Crystal record: Au4S4I3Br (P1)

This crystal was built from AuSBr (P-1; itself a constructed crystal) by replacing 75% of the Br by I in an ordered pattern.

Method
r2SCAN+D3(BJ): meta-GGA DFT (our DFT code), gave the structure
HSE06+D3(BJ): hybrid DFT (our DFT code), relaxed for itself
rVV10: plane-wave DFT (our DFT code), relaxed for itself

Computing times, on virtual CPUs of a shared AMD EPYC server
Method | k-points | One run
r2SCAN+D3(BJ) (our DFT code) | 5×4×4 | 4.3 min on 1 CPU
rVV10 (our DFT code) | 5×4×4 | 2 min on 1 CPU
HSE06+D3(BJ) (our DFT code) | 3×2×2 | 99 s on 1 CPU
One run is the wall time to compute the 12-atom cell from scratch, at fixed geometry with those k-points, plus any analysis of its bands, orbitals and charges, which differs between methods. Semilocal runs correct the energies, forces and stresses of HSE06+D3(BJ) (our DFT code) for a coarse k-mesh, and a single run's time leaves them out.

Spin-orbit coupling is left out of the properties listed below, though the crystal holds I. The formation energy's elemental references include the Br2 molecule, the I2 molecule and the S8 molecule. HSE06+D3(BJ) (our DFT code): In tests on layered crystals, this functional made a layer's own lattice about 1% too small, and put the layers about 3% too close. The HSE06+D3(BJ) k-mesh is coarse, which can put its gap about 0.05 eV off.

Structure
The crystal is triclinic (P1). Its primitive cell in POSCAR format:
Au4S4I3Br
1.0
1.244 5.691 -0.0817
-5.2355 2.5137 5.0722
4.4953 -3.14 5.507
S Br I Au
4 1 3 4
Direct
0.6515 0.0216 0.1107
0.1543 0.514 0.6123
0.3499 0.9785 0.8915
0.8469 0.4852 0.3917
0.2062 0.0295 0.3255
0.7202 0.5089 0.851
0.7885 0.9703 0.6535
0.2802 0.4913 0.1563
0.0007 0.0004 0.0007
0.5013 0.4995 0.5031
0.7494 0.7571 0.257
0.2508 0.2438 0.7468

Properties
Property | r2SCAN+D3(BJ) | HSE06+D3(BJ) | rVV10
Band gap (eV) | 0.48 | 0.85 | 0.26
Formation energy (eV/atom) | −0.196 | −0.175 | −0.232
Volume per atom (Å³) | 27.54 | 25.96 | 28.24
Bulk modulus (GPa) | n/a | 29 | 26

In r2SCAN+D3(BJ) the gap is nearly direct in this ordered cell; the valence edge is mainly I p; the conduction edge is mainly I p, Au d and S p. Local-orbital LDA in the program SIESTA has no result, as it relaxes the crystal to another structure.

Stability
At 0 K, r2SCAN+D3(BJ) finds no imaginary vibration at the zone centre.